Relaxed crystal structures

NaCuTe (P4/nmm), relaxed in r2SCANh:
{"group": "P4/nmm", "origin": 2, "cell": {"a": 4.366, "c": 7.098}, "sites": [["Na", "2c", 0.25, 0.25, 0.3258], ["Cu", "2a", 0.75, 0.25, 0], ["Te", "2c", 0.25, 0.25, 0.7775]]}

YCuTeS (P21/c), relaxed in r2SCAN+rVV10:
{"group": "P2_1/c", "cell": {"a": 6.291, "b": 7.412, "c": 7.345, "beta": 93.24}, "sites": [["Y", "4e", 0.1405, 0.0238, 0.2735], ["Cu", "4e", 0.4237, 0.6541, 0.4626], ["Te", "4e", 0.3768, 0.1096, 0.7204], ["S", "4e", 0.0785, 0.73, 0.4998]]}
